Relaxed structures from a DFT study of these cases:
- an O vacancy with 2 N in place of 2 O beside it near the interface of amorphous SiO2 on amorphous InGaZnO4 (model 2)
- an O vacancy near the interface of amorphous SiO2 on amorphous InGaZnO4 (model 2)

They can include metastable forms and reference structures, such as a clean host or a free molecule. Learned potentials proposed many of the starting structures, and made any amorphous part.

A periodic cell (Ga20In20N2O147Si35Zn20, charge +4, net moment 2 μB), relaxed in r2SCAN:
244
Lattice="11 0 0 0 11 0 0 0 26.7144" pbc="T T T"
O 4.655 3.189 0.031
In 8.287 5.812 0.045
In 10.973 9.046 0.058
O 3.441 9.132 0.054
Zn 8.954 1.228 0.226
O 6.927 1.504 0.22
Zn 10.673 3.564 0.577
O 7.137 4 0.586
O 6.554 6.929 0.707
Zn 5.787 0.17 0.858
O 6.707 9.502 0.896
Ga 2.487 10.544 1.076
O 9.677 10.61 1.05
Zn 2.655 7.611 1.181
O 9.666 7.884 1.274
Zn 2.298 2.551 1.718
O 3.839 6.232 1.717
O 4.163 0.087 1.777
O 9.532 2.44 1.845
O 1.443 9.178 1.82
O 0.978 4.092 1.993
O 9.007 5.364 2.034
O 1.543 0.85 2.185
In 8.369 9.214 2.248
Zn 10.642 6.604 2.28
Zn 10.505 0.71 2.491
In 7.823 3.443 2.558
In 5.605 6.668 2.573
O 1.378 6.84 2.998
O 3.336 3.273 3.138
In 2.708 5.241 3.177
O 6.551 2.053 3.449
O 7.329 7.655 3.415
Ga 4.544 10.262 3.409
O 8.969 10.783 3.526
O 6.674 5.074 3.622
Ga 1.672 8.595 3.625
In 10.96 3.551 3.7
Ga 8.384 6.013 3.728
O 3.586 8.716 3.683
O 6.347 10.207 3.778
Zn 4.744 2.389 4.042
Zn 1.887 0.829 4.282
O 0.084 1.586 4.251
O 9.895 6.857 4.287
O 9.086 4.075 4.359
O 3.831 0.587 4.501
Ga 7.271 0.691 4.471
O 4.367 6.181 4.492
O 0.942 9.992 4.653
O 1.412 4.642 5.091
Zn 6.829 8.658 5.101
Zn 10.06 10.969 5.19
Ga 5.715 5.097 5.317
Ga 3.72 7.636 5.51
O 1.854 7.727 5.523
O 8.617 1.262 5.647
O 4.544 3.605 5.71
In 0.158 6.417 5.834
O 5.006 8.935 6.016
Ga 2.687 3.628 6.104
O 6.636 6.737 6.133
O 8.238 9.546 6.109
O 6.149 0.932 6.249
O 2.268 1.811 6.269
In 8.981 3.193 6.327
O 7.052 4.217 6.401
Ga 1.097 9.392 6.479
In 4.293 10.971 6.472
O 9.618 5.281 6.95
O 10.947 10.889 6.984
O 10.823 8.17 7.093
Zn 6.064 2.692 7.214
Ga 7.829 5.823 7.199
O 3.904 6.675 7.239
Zn 7.829 0.342 7.28
O 2.674 9.835 7.314
Ga 0.809 1.454 7.392
O 10.737 2.937 7.469
Zn 5.571 7.68 7.54
Ga 9.15 8.784 7.489
O 2.607 4.095 7.904
O 7.961 2.257 8.143
Zn 10.91 4.587 8.413
O 8.477 7.291 8.396
O 4.384 0.576 8.537
Ga 2.862 5.87 8.487
O 8.5 10.089 8.73
Zn 3.255 2.399 8.786
O 1.003 6.127 8.815
O 6.938 5.438 8.891
O 5.27 3.034 8.995
O 1.57 1.418 9.079
O 5.531 8.771 9.054
In 3.595 9.643 9.167
Ga 8.57 2.692 9.8
Ga 5.647 4.609 9.839
Ga 8.399 6.068 9.846
O 2.768 7.734 9.841
Zn 9.968 10.649 9.906
O 9.414 4.495 10.048
O 3.947 5.386 10.084
Ga 0.863 7.508 10.091
In 7.182 9.101 10.214
O 0.447 9.361 10.192
In 5.274 1.231 10.32
O 9.955 1.585 10.313
Ga 0.731 2.098 10.549
O 3.544 2.385 10.925
O 7.239 2.17 11.056
O 1.224 3.826 11.062
O 3.571 10.598 11.059
O 8.051 7.288 11.15
Ga 3.073 4.189 11.368
Ga 3.699 7.156 11.372
O 8.817 9.944 11.445
O 6.182 10.634 11.391
O 6.38 4.863 11.564
Zn 10.764 4.953 11.705
N 0.108 6.865 11.746
O 5.369 7.847 11.847
In 1.633 10.135 11.769
O 1.08 1.142 12.057
In 7.787 0.576 12.425
O 2.84 5.813 12.381
In 9.703 8.322 12.384
O 2.862 8.454 12.52
Zn 6.063 3.301 12.574
In 6.761 6.565 12.734
In 4.604 9.686 12.722
O 4.123 3.629 12.973
In 2.717 1.883 13.113
Zn 1.445 7.222 13.228
N 9.936 4.111 13.432
O 0.448 9.236 13.424
O 6.402 1.809 13.636
O 8.343 7.515 13.825
O 8.703 4.709 13.86
O 2.462 10.873 13.855
O 8.755 0.036 14.077
In 3.515 5.155 14.301
O 5.52 10.486 14.326
O 5.476 6.224 14.417
Si 1.221 10.124 14.613
O 2.186 3.247 14.702
Si 5.662 0.987 14.852
O 2.186 6.636 15.049
O 4.168 1.655 15.114
Si 9.487 3.854 15.107
O 0.113 0.086 15.268
Si 8.361 7.857 15.439
Si 9.548 10.639 15.39
O 8.591 2.652 15.577
O 9.426 9.031 15.645
O 4.208 8.162 15.675
O 1.761 9.135 15.75
Si 5.504 7.212 15.759
O 6.809 8.143 15.801
Si 3.181 2.721 15.876
Si 2.657 7.851 16.078
O 6.494 1.205 16.217
O 4.115 4.074 16.175
O 10.281 4.592 16.265
O 8.791 6.596 16.323
O 8.947 0.323 16.718
Si 7.983 1.59 16.709
O 5.384 6.21 17.017
O 2.439 2.156 17.134
Si 9.552 5.623 17.359
Si 4.865 4.763 17.502
O 2.579 7.545 17.644
O 6.083 3.844 17.939
O 8.028 2.233 18.167
O 8.482 4.817 18.223
O 0.432 0.919 18.322
O 10.578 6.372 18.308
Si 1.733 1.882 18.566
O 3.73 4.829 18.61
Si 7.492 3.647 18.727
O 1.272 3.28 19.226
Si 2.637 7.962 19.226
O 9.804 9.812 19.334
O 2.853 1.132 19.462
O 3.06 9.497 19.454
Si 10.734 0.137 19.574
Si 10.92 6.666 19.89
O 1.206 7.625 19.873
O 3.709 7.039 19.986
Si 3.843 5.447 20.125
O 7.364 3.653 20.314
Si 2.579 10.78 20.329
O 9.829 1.205 20.405
O 0.984 10.677 20.509
O 0.166 5.23 20.608
O 9.756 7.513 20.624
Si 1.259 4.026 20.673
O 5.313 5.196 20.659
Si 9.286 9.06 20.718
O 2.696 4.716 20.979
O 7.692 9.093 21.045
Si 6.453 4.391 21.443
O 1.006 2.881 21.789
O 3.247 10.92 21.773
Si 9.335 0.669 21.861
O 9.834 10.078 21.913
O 7.717 0.589 21.974
O 5.73 3.259 22.327
O 7.297 5.468 22.26
O 5.571 9.938 22.278
Si 7.163 10.065 22.258
Si 4.317 10.695 22.946
O 9.99 1.624 22.981
Si 0.441 2.318 23.19
O 9.562 4.999 23.409
O 8.768 7.422 23.408
Si 8.205 5.892 23.519
O 4.858 1.082 23.577
Si 5.217 2.641 23.701
O 7.734 9.75 23.754
O 1.327 1.246 24.054
O 3.845 3.361 24.247
O 0.47 3.535 24.246
O 3.663 9.838 24.151
O 0.863 6.064 24.298
Si 8.767 8.691 24.409
Si 10.722 4.929 24.5
O 6.375 2.892 24.821
O 3.18 7.314 24.838
O 7.46 5.641 24.905
O 10.184 9.256 24.894
Si 3.901 8.705 25.269
Si 1.985 6.385 25.412
O 5.503 8.464 25.393
Si 1.105 1.292 25.665
Si 3.36 3.536 25.769
O 8.067 8.171 25.813
O 2.636 4.963 25.976
O 10.156 4.951 26.048
O 10.684 1.872 26.196
O 2.285 2.361 26.319
O 1.397 10.83 26.297
Si 6.268 2.952 26.428
Si 6.619 8.279 26.517
O 1.24 7.185 26.618

A periodic cell (Ga20In20N2O147Si35Zn20, charge -1, net moment 1 μB), relaxed in r2SCAN:
244
Lattice="11 0 0 0 11 0 0 0 26.7144" pbc="T T T"
O 7.009 1.423 0.124
In 8.418 5.792 0.121
In 0.012 8.99 0.074
O 3.506 9.015 0.143
Zn 9.043 1.105 0.226
O 7.259 3.935 0.528
Zn 10.721 3.479 0.632
O 6.705 6.909 0.756
O 6.813 9.488 0.926
O 9.763 10.492 0.992
Zn 5.956 0.213 1.097
Ga 2.556 10.486 1.112
Zn 2.67 7.524 1.262
O 9.735 7.734 1.267
O 3.974 6.214 1.72
O 9.527 2.35 1.766
Zn 2.351 2.521 1.751
O 1.449 9.14 1.825
O 4.248 10.985 1.804
O 1.013 4.024 2.028
O 9.076 5.284 2.105
O 1.636 0.812 2.15
In 8.504 9.164 2.274
Zn 10.707 6.511 2.385
Zn 10.562 0.689 2.452
In 7.898 3.393 2.578
In 5.737 6.627 2.626
O 3.578 3.305 2.932
O 1.498 6.798 2.945
In 2.856 5.21 3.219
O 6.597 1.904 3.276
O 7.492 7.589 3.483
Ga 4.567 10.196 3.474
O 8.943 10.755 3.537
O 6.754 5.019 3.672
Ga 1.63 8.543 3.664
O 3.532 8.699 3.735
In 0.079 3.572 3.839
O 6.367 10.118 3.777
Ga 8.505 5.921 3.868
Zn 4.832 2.345 3.998
O 0.161 1.581 4.236
Zn 1.915 0.765 4.273
Ga 7.359 0.616 4.413
O 9.132 4.007 4.386
O 10.087 6.688 4.431
O 3.863 0.583 4.472
O 4.456 6.217 4.468
O 0.919 9.956 4.655
O 1.58 4.597 5.065
Zn 10.088 0.029 5.154
Zn 6.905 8.625 5.157
Ga 5.754 5.106 5.374
Ga 3.721 7.665 5.499
O 8.634 1.298 5.618
O 4.596 3.576 5.591
O 1.798 7.725 5.582
O 5.031 8.964 5.995
Ga 2.784 3.548 6.101
O 8.341 9.514 6.137
O 6.179 0.925 6.189
In 0.235 6.313 6.175
O 6.679 6.724 6.198
O 2.364 1.732 6.266
In 9.016 3.2 6.402
In 4.304 0.043 6.493
O 7.043 4.213 6.466
Ga 1.096 9.411 6.521
O 10.961 10.901 6.951
O 9.556 5.242 7.064
O 3.972 6.62 7.096
Zn 7.85 0.336 7.258
Zn 6.128 2.641 7.253
O 2.697 9.876 7.271
Ga 0.884 1.418 7.397
O 10.892 2.952 7.36
Ga 7.775 5.782 7.394
Zn 5.557 7.707 7.534
O 10.933 8.278 7.577
Ga 9.134 8.828 7.616
O 2.782 4.05 7.856
O 8.014 2.197 8.103
O 1.033 6.048 8.281
Ga 2.917 5.868 8.372
O 8.432 7.337 8.43
O 4.448 0.621 8.557
Zn 0.004 4.41 8.639
Zn 3.323 2.444 8.82
O 8.374 10.105 8.798
O 5.409 3.073 8.988
O 1.65 1.341 9.079
O 7.084 5.402 9.128
O 5.392 8.709 9.091
In 3.535 9.738 9.177
Ga 0.646 7.667 9.502
O 2.582 7.771 9.569
Ga 8.572 2.682 9.768
Ga 5.602 4.649 9.913
O 3.949 5.582 9.942
Ga 8.745 6.186 9.941
O 9.425 4.353 9.966
Zn 9.842 10.629 10.006
O 9.971 1.538 10.139
In 7.03 9.044 10.28
O 0.381 9.47 10.26
In 5.237 1.369 10.436
Ga 0.709 2.051 10.478
O 1.091 3.879 10.641
O 3.634 2.654 10.785
N 10.521 6.747 10.825
O 3.531 10.71 11.039
O 7.327 2.225 11.087
Ga 3.648 7.151 11.109
O 7.828 7.259 11.179
O 6.102 10.668 11.352
Ga 2.792 4.089 11.475
O 8.715 9.891 11.547
Zn 10.654 4.915 11.69
O 5.793 4.797 11.752
In 1.614 10.275 11.758
O 5.254 7.875 11.887
O 0.92 1.216 12.093
In 9.64 8.147 12.21
O 2.736 8.437 12.208
O 2.743 5.864 12.253
In 7.662 0.535 12.433
Zn 6.861 3.468 12.652
In 4.453 9.723 12.729
In 6.662 6.477 12.752
Zn 1.598 7.24 13.215
O 2.723 3.482 13.259
O 6.166 1.88 13.448
N 10.381 3.988 13.352
O 0.32 8.747 13.532
O 7.853 4.869 13.597
In 0.823 2.54 13.699
O 9.076 0.891 13.8
O 8.338 7.547 13.838
O 2.369 10.437 13.803
In 3.439 5.107 14.213
O 5.598 10.528 14.242
O 5.212 6.24 14.376
Si 9.154 4.322 14.46
Si 1.118 9.802 14.571
Si 5.618 1.064 14.748
O 0.107 10.957 15.028
Si 9.499 0.082 15.104
O 2.158 6.567 15.079
O 4.148 1.579 15.2
O 8.73 9.677 15.207
O 8.448 3.12 15.322
Si 8.192 8.184 15.324
O 1.602 2.529 15.565
O 9.71 5.262 15.709
Si 5.291 7.209 15.693
O 6.618 8.076 15.706
O 4.048 8.245 15.689
O 1.509 8.981 15.907
O 6.624 1.342 16.009
Si 3.097 2.438 16.047
O 3.821 4.008 16.142
Si 2.545 7.779 16.118
Si 8.049 2.017 16.413
O 9.185 0.876 16.469
O 8.936 7.503 16.584
O 5.103 6.197 16.945
Si 9.314 6.012 17.08
Si 4.615 4.732 17.413
O 3.054 1.942 17.573
O 2.568 7.433 17.682
O 8.077 2.628 17.913
O 5.878 3.875 17.865
O 8.079 5.29 17.86
O 10.489 6.169 18.188
O 0.694 0.755 18.392
Si 7.382 3.962 18.472
Si 1.967 1.749 18.735
O 3.615 4.831 18.656
O 1.358 3.158 19.243
Si 2.56 7.879 19.238
O 9.855 9.738 19.279
O 2.982 9.417 19.478
Si 10.83 0.028 19.567
Si 10.826 6.526 19.737
O 1.097 7.517 19.795
O 2.884 1.059 19.885
O 7.385 3.947 20.088
O 3.609 7.006 20.084
Si 3.778 5.412 20.168
O 9.897 1.109 20.357
O 0.116 5.12 20.51
O 9.669 7.397 20.483
Si 2.556 10.607 20.507
Si 9.279 8.964 20.632
O 0.958 10.513 20.627
Si 1.235 3.947 20.652
O 5.237 5.206 20.753
O 2.64 4.671 21.033
O 7.688 9.029 20.986
Si 6.504 4.438 21.365
Si 9.378 0.57 21.806
O 0.961 2.813 21.771
O 7.755 0.519 21.9
O 9.818 9.962 21.851
O 3.209 10.538 21.954
O 5.911 3.198 22.22
Si 7.23 9.994 22.242
O 7.332 5.454 22.278
O 5.64 9.846 22.327
O 10.021 1.497 22.955
Si 4.399 10.602 23.025
Si 0.453 2.235 23.186
O 4.911 1.081 23.408
O 9.625 4.989 23.41
O 8.791 7.401 23.373
Si 8.258 5.869 23.541
Si 5.346 2.616 23.605
O 7.845 9.732 23.725
O 1.381 1.186 24.02
O 3.989 3.354 24.162
O 0.474 3.465 24.213
O 0.953 5.982 24.287
Si 8.866 8.655 24.401
O 3.857 9.884 24.354
Si 10.782 4.877 24.51
O 6.503 2.824 24.732
O 3.235 7.321 24.799
O 10.315 9.137 24.845
O 7.569 5.629 24.949
Si 2.076 6.347 25.397
Si 3.997 8.643 25.375
O 5.586 8.341 25.461
Si 1.225 1.238 25.654
Si 3.489 3.493 25.7
O 8.151 8.185 25.803
O 2.781 4.931 25.902
O 10.239 4.881 26.055
O 10.804 1.806 26.185
O 2.405 2.334 26.223
O 1.553 10.78 26.259
Si 6.403 2.89 26.359
O 4.791 3.145 26.642
O 1.324 7.117 26.6
Si 6.732 8.261 26.571

A periodic cell (Ga20In20N2O147Si35Zn20), relaxed in r2SCAN:
244
Lattice="11 0 0 0 11 0 0 0 26.7144" pbc="T T T"
O 6.968 1.417 0.145
In 8.376 5.758 0.084
O 3.503 9.043 0.15
In 10.975 9.015 0.076
Zn 9.011 1.119 0.221
O 7.227 3.918 0.526
Zn 10.701 3.484 0.61
O 6.689 6.893 0.739
O 6.786 9.465 0.92
Zn 5.888 0.155 1.01
O 9.72 10.517 1.012
Ga 2.524 10.507 1.103
Zn 2.652 7.549 1.248
O 9.705 7.776 1.28
Zn 2.343 2.543 1.727
O 3.94 6.215 1.701
O 4.204 0.043 1.796
O 9.526 2.358 1.781
O 1.423 9.168 1.823
O 1.002 4.059 1.999
O 1.593 0.841 2.147
O 9.057 5.277 2.059
Zn 10.704 6.524 2.314
In 8.475 9.191 2.284
Zn 10.535 0.697 2.463
In 7.875 3.383 2.568
In 5.696 6.652 2.591
O 1.48 6.821 2.926
O 3.501 3.3 3.005
In 2.825 5.233 3.211
O 6.585 1.951 3.351
O 7.433 7.606 3.469
Ga 4.539 10.243 3.458
O 6.724 5.034 3.617
Ga 1.622 8.574 3.648
O 8.946 10.742 3.597
O 3.53 8.727 3.703
O 6.34 10.146 3.741
In 0.053 3.61 3.784
Ga 8.462 5.932 3.782
Zn 4.806 2.367 4.04
Zn 1.905 0.796 4.217
O 0.178 1.643 4.282
O 10.034 6.701 4.313
Ga 7.336 0.619 4.446
O 9.123 4.003 4.364
O 3.818 0.602 4.488
O 4.433 6.238 4.451
O 0.93 10.007 4.641
O 1.516 4.644 5.068
Zn 6.809 8.642 5.115
Zn 10.14 0.103 5.179
Ga 5.75 5.113 5.319
O 1.79 7.74 5.521
Ga 3.695 7.686 5.48
O 4.558 3.651 5.624
O 8.632 1.254 5.668
O 4.993 8.97 6.007
O 6.143 0.94 6.115
Ga 2.748 3.658 6.142
In 0.144 6.423 6.054
O 6.635 6.682 6.177
O 7.1 4.161 6.332
O 8.074 9.511 6.274
O 2.444 1.831 6.399
In 9.066 3.145 6.386
In 4.264 0.054 6.507
Ga 1.056 9.44 6.502
O 9.607 5.215 6.989
O 0.014 10.973 6.992
Zn 6.14 2.642 7.136
O 3.868 6.722 7.109
O 10.715 8.263 7.087
Zn 7.779 0.285 7.302
Ga 7.783 5.708 7.283
O 2.65 9.881 7.321
Ga 0.95 1.46 7.478
O 10.863 2.942 7.501
Zn 5.544 7.67 7.53
Ga 9.012 8.714 7.614
O 2.57 4.272 7.869
O 7.989 2.178 8.114
O 8.419 7.155 8.448
O 4.756 0.286 8.54
Ga 2.855 6.059 8.463
Zn 10.966 4.537 8.597
O 0.926 6.24 8.637
O 5.221 2.964 8.773
Zn 3.221 2.775 8.92
O 6.92 5.169 8.927
O 8.382 9.979 8.876
O 1.771 1.484 9.162
O 5.43 8.463 9.21
In 3.63 9.633 9.176
O 2.684 7.778 9.728
Ga 8.586 2.635 9.777
Ga 5.448 4.453 9.91
O 4.072 5.69 9.861
Ga 8.283 5.909 9.914
O 9.396 4.398 10.034
O 9.988 1.484 10.14
Ga 0.826 7.509 10.07
Zn 9.806 10.553 10.079
In 5.199 1.288 10.321
O 0.342 9.344 10.337
In 7.03 8.969 10.398
Ga 0.686 2.044 10.552
O 3.997 3.007 10.844
O 1.12 3.845 10.779
O 7.297 2.163 11.048
O 3.517 10.729 11.001
Ga 3.901 7.125 11.172
O 8.069 7.157 11.209
O 6.072 10.66 11.355
O 6.18 4.87 11.567
O 8.672 9.831 11.635
Ga 2.759 4.041 11.674
N 0.135 6.744 11.685
In 1.646 10.217 11.799
Zn 10.693 4.849 11.933
O 5.483 7.92 11.941
O 0.963 1.168 12.124
O 3.09 5.793 12.293
O 2.906 8.407 12.282
In 9.718 8.175 12.37
In 7.573 0.498 12.515
Zn 6.945 3.466 12.621
In 6.788 6.457 12.847
In 4.48 9.77 12.769
Zn 1.542 7.189 13.044
O 2.629 3.492 13.419
N 10.295 3.727 13.427
O 0.439 9.073 13.438
O 6.215 1.966 13.526
O 7.877 4.825 13.715
O 2.534 10.567 13.826
O 9.008 0.777 13.871
In 0.803 2.373 13.859
O 8.375 7.549 13.908
O 5.715 10.592 14.194
In 3.431 5.156 14.315
O 5.268 6.262 14.404
Si 9.156 4.212 14.564
Si 1.239 9.982 14.568
Si 5.666 1.103 14.794
O 0.209 0.162 15.009
O 2.124 6.668 15
Si 9.575 0.052 15.163
O 4.192 1.594 15.25
O 9.028 9.55 15.329
Si 8.244 8.16 15.413
O 8.432 3.075 15.483
O 1.65 2.534 15.693
O 9.787 5.193 15.744
Si 5.337 7.259 15.707
O 6.644 8.175 15.708
O 4.073 8.269 15.666
O 1.55 9.097 15.879
O 6.643 1.258 16.085
Si 3.16 2.462 16.12
Si 2.544 7.849 16.064
O 3.882 4.043 16.163
O 9.217 0.805 16.539
Si 8.057 1.924 16.527
O 8.859 7.371 16.663
O 5.17 6.244 16.963
Si 9.373 5.915 17.13
Si 4.686 4.774 17.434
O 2.552 7.474 17.624
O 3.158 1.987 17.653
O 5.932 3.888 17.87
O 8.209 5.136 17.943
O 8.039 2.479 18.042
O 10.564 6.167 18.196
O 0.745 0.808 18.401
Si 7.412 3.869 18.542
O 3.661 4.867 18.652
Si 2.02 1.793 18.775
Si 2.578 7.921 19.185
O 1.405 3.206 19.266
O 9.87 9.786 19.258
O 2.984 9.466 19.416
Si 10.855 0.069 19.554
Si 10.865 6.556 19.745
O 1.137 7.544 19.787
O 2.901 1.089 19.946
O 3.652 7.067 20.019
O 7.366 3.883 20.151
Si 3.808 5.475 20.155
O 9.926 1.149 20.351
O 0.14 5.16 20.542
O 9.699 7.44 20.462
Si 2.564 10.611 20.498
Si 9.299 9.004 20.609
O 0.967 10.522 20.614
Si 1.274 4 20.671
O 5.266 5.269 20.74
O 2.671 4.749 21.034
O 7.706 9.063 20.968
Si 6.485 4.457 21.385
Si 9.396 0.605 21.793
O 1.01 2.866 21.793
O 9.83 9.995 21.839
O 7.773 0.55 21.9
O 3.203 10.469 21.947
Si 7.245 10.022 22.226
O 5.845 3.255 22.251
O 7.338 5.477 22.266
O 5.655 9.877 22.323
O 10.041 1.534 22.941
Si 4.392 10.601 23.01
Si 0.471 2.266 23.185
O 4.851 1.101 23.375
O 9.613 4.978 23.412
O 8.814 7.401 23.378
Si 8.258 5.877 23.528
Si 5.285 2.628 23.611
O 7.847 9.738 23.713
O 1.383 1.207 24.029
O 3.932 3.36 24.187
O 0.483 3.48 24.236
O 0.928 6.007 24.292
Si 8.863 8.666 24.392
O 3.868 9.902 24.36
Si 10.772 4.887 24.508
O 6.441 2.806 24.747
O 3.206 7.341 24.816
O 7.54 5.629 24.924
O 10.3 9.171 24.851
Si 2.044 6.369 25.406
Si 3.984 8.658 25.375
O 5.568 8.33 25.458
Si 1.192 1.252 25.655
Si 3.445 3.512 25.72
O 8.143 8.182 25.792
O 2.742 4.952 25.925
O 10.222 4.892 26.054
O 10.764 1.81 26.181
O 2.36 2.353 26.259
O 1.519 10.794 26.263
Si 6.351 2.879 26.368
O 1.289 7.14 26.61
Si 6.724 8.244 26.553
O 4.744 3.154 26.67

A periodic cell (Ga20In20N2O147Si35Zn20), relaxed in r2SCAN:
244
Lattice="11 0 0 0 11 0 0 0 26.7144" pbc="T T T"
In 8.367 5.755 0.098
O 3.49 9.031 0.148
In 10.959 8.998 0.072
Zn 8.991 1.103 0.223
O 6.949 1.41 0.156
O 7.208 3.912 0.54
Zn 10.679 3.469 0.609
O 6.679 6.89 0.746
O 6.761 9.458 0.931
Zn 5.867 0.15 1.024
O 9.701 10.498 1.008
Ga 2.507 10.486 1.096
Zn 2.639 7.533 1.245
O 9.686 7.753 1.269
Zn 2.324 2.525 1.716
O 3.932 6.203 1.699
O 4.179 0.035 1.806
O 9.508 2.341 1.792
O 1.408 9.149 1.824
O 0.985 4.037 1.992
O 1.563 0.822 2.133
O 9.048 5.259 2.062
Zn 10.691 6.504 2.307
In 8.46 9.171 2.282
Zn 10.505 0.676 2.464
In 7.854 3.368 2.578
In 5.681 6.646 2.599
O 1.468 6.797 2.915
O 3.477 3.277 3
In 2.818 5.215 3.205
O 6.56 1.937 3.369
O 7.42 7.598 3.467
Ga 4.516 10.229 3.465
O 6.713 5.024 3.615
Ga 1.61 8.542 3.65
O 8.924 10.732 3.589
O 3.513 8.713 3.712
In 0.041 3.578 3.775
Ga 8.449 5.922 3.781
O 6.312 10.135 3.763
Zn 4.777 2.355 4.051
Zn 1.881 0.73 4.166
O 0.187 1.621 4.306
O 10.018 6.705 4.299
O 9.118 3.996 4.361
O 3.78 0.585 4.511
Ga 7.314 0.602 4.461
O 4.412 6.218 4.457
O 0.899 9.971 4.638
O 1.492 4.634 5.059
Zn 6.808 8.614 5.135
Zn 10.113 0.073 5.176
Ga 5.744 5.097 5.325
O 1.775 7.71 5.515
Ga 3.678 7.653 5.506
O 4.54 3.642 5.612
O 8.621 1.254 5.658
In 0.124 6.415 6.037
O 4.987 8.932 6.012
Ga 2.729 3.691 6.139
O 6.138 0.899 6.163
O 6.614 6.668 6.163
O 7.094 4.145 6.327
O 8.098 9.494 6.26
In 9.041 3.153 6.38
O 2.471 1.859 6.535
Ga 1.028 9.417 6.507
In 4.279 10.966 6.498
O 9.587 5.238 6.987
O 10.993 10.961 6.982
O 3.851 6.698 7.139
O 10.697 8.235 7.106
Zn 6.158 2.629 7.168
Zn 7.827 0.267 7.302
Ga 7.765 5.728 7.311
O 2.637 9.821 7.303
Ga 0.875 1.466 7.498
O 10.831 2.968 7.5
Zn 5.531 7.627 7.57
Ga 8.977 8.661 7.631
O 2.623 4.209 7.893
O 7.984 2.159 8.118
Zn 3.304 2.389 8.504
Ga 2.855 5.975 8.486
O 8.299 7.163 8.485
O 4.485 0.453 8.555
Zn 10.846 4.588 8.606
O 0.941 6.209 8.678
O 5.179 2.923 8.788
O 6.79 5.165 8.838
O 8.403 9.987 8.867
O 1.725 1.43 9.175
O 5.427 8.613 9.152
In 3.565 9.665 9.2
Ga 8.594 2.61 9.78
O 2.692 7.794 9.765
Ga 5.391 4.403 9.931
O 4.068 5.693 9.908
O 9.32 4.389 10.018
O 10.013 1.486 10.125
Ga 8.01 5.768 10.08
Ga 0.842 7.488 10.096
Zn 9.823 10.557 10.08
In 5.17 1.318 10.392
In 7.052 8.973 10.372
O 0.34 9.328 10.375
Ga 0.705 2.061 10.566
O 1.177 3.838 10.826
O 3.508 10.763 11.043
O 7.319 2.147 11.062
O 4.354 3.159 11.125
Ga 3.882 7.142 11.204
O 8.094 7.213 11.212
O 6.073 10.664 11.341
O 6.558 4.976 11.368
O 8.683 9.859 11.636
Ga 2.838 4.031 11.663
N 0.171 6.747 11.726
In 1.635 10.225 11.837
O 5.489 7.92 11.927
Zn 10.743 4.864 11.976
O 0.95 1.174 12.142
O 3.129 5.793 12.322
In 9.74 8.195 12.346
O 2.915 8.425 12.324
In 7.57 0.495 12.53
Zn 6.997 3.493 12.578
In 4.489 9.785 12.779
In 6.826 6.516 12.882
Zn 1.551 7.205 13.089
O 2.607 3.499 13.415
N 10.266 3.729 13.433
O 6.248 2.024 13.538
O 0.444 9.09 13.466
O 7.849 4.845 13.758
O 9 0.771 13.9
In 0.795 2.392 13.866
O 8.421 7.57 13.923
O 2.539 10.585 13.856
O 5.748 10.638 14.167
In 3.417 5.148 14.332
O 5.269 6.268 14.393
Si 9.143 4.227 14.583
Si 1.245 9.999 14.598
Si 5.685 1.147 14.787
O 0.212 0.176 15.039
O 2.128 6.674 15.027
Si 9.579 0.059 15.192
O 4.201 1.612 15.24
Si 8.259 8.168 15.429
O 9.044 9.556 15.381
O 8.441 3.09 15.514
O 1.655 2.554 15.698
Si 5.344 7.261 15.698
O 6.65 8.181 15.679
O 4.082 8.276 15.67
O 9.791 5.21 15.753
O 1.56 9.107 15.904
O 6.644 1.276 16.094
Si 3.166 2.467 16.12
Si 2.556 7.86 16.083
O 3.893 4.048 16.172
Si 8.058 1.932 16.547
O 9.219 0.816 16.565
O 8.834 7.368 16.691
O 5.185 6.248 16.956
Si 9.375 5.918 17.145
Si 4.694 4.784 17.441
O 2.574 7.484 17.642
O 3.162 1.982 17.65
O 5.936 3.903 17.895
O 8.228 5.128 17.968
O 8.03 2.475 18.067
O 10.575 6.18 18.198
O 0.747 0.807 18.398
Si 7.416 3.869 18.565
O 3.659 4.885 18.65
Si 2.021 1.794 18.771
Si 2.586 7.926 19.204
O 1.404 3.206 19.262
O 9.87 9.785 19.254
O 2.993 9.47 19.436
Si 10.853 0.07 19.549
Si 10.87 6.561 19.75
O 1.142 7.548 19.798
O 2.898 1.095 19.947
O 3.655 7.068 20.043
O 7.373 3.882 20.174
Si 3.805 5.474 20.16
O 9.919 1.149 20.342
O 0.14 5.161 20.543
O 9.701 7.441 20.465
Si 2.56 10.62 20.506
Si 9.295 9.005 20.605
O 0.963 10.527 20.614
Si 1.27 3.998 20.669
O 5.262 5.256 20.741
O 2.668 4.743 21.035
O 7.701 9.06 20.96
Si 6.478 4.451 21.399
Si 9.384 0.606 21.783
O 1.002 2.865 21.793
O 9.822 9.998 21.834
O 7.762 0.549 21.887
O 3.192 10.491 21.959
Si 7.235 10.021 22.215
O 5.837 3.245 22.26
O 7.314 5.478 22.287
O 5.644 9.874 22.312
O 10.025 1.535 22.933
Si 4.388 10.596 23.015
Si 0.457 2.261 23.18
O 4.859 1.089 23.4
O 9.594 4.973 23.418
O 8.799 7.399 23.386
Si 8.243 5.877 23.542
Si 5.28 2.621 23.622
O 7.835 9.74 23.704
O 1.364 1.199 24.026
O 3.921 3.347 24.191
O 0.466 3.47 24.237
O 0.912 5.996 24.291
Si 8.847 8.669 24.392
O 3.86 9.886 24.357
Si 10.756 4.878 24.511
O 6.433 2.81 24.76
O 3.193 7.327 24.815
O 10.286 9.171 24.849
O 7.53 5.633 24.941
Si 2.03 6.356 25.404
Si 3.972 8.644 25.373
O 5.554 8.316 25.461
Si 1.172 1.239 25.651
Si 3.429 3.5 25.722
O 8.126 8.198 25.795
O 2.726 4.939 25.925
O 10.209 4.882 26.058
O 10.745 1.794 26.182
O 2.342 2.339 26.257
O 1.503 10.78 26.257
Si 6.335 2.874 26.38
O 1.276 7.129 26.607
Si 6.709 8.24 26.558
O 4.726 3.142 26.676
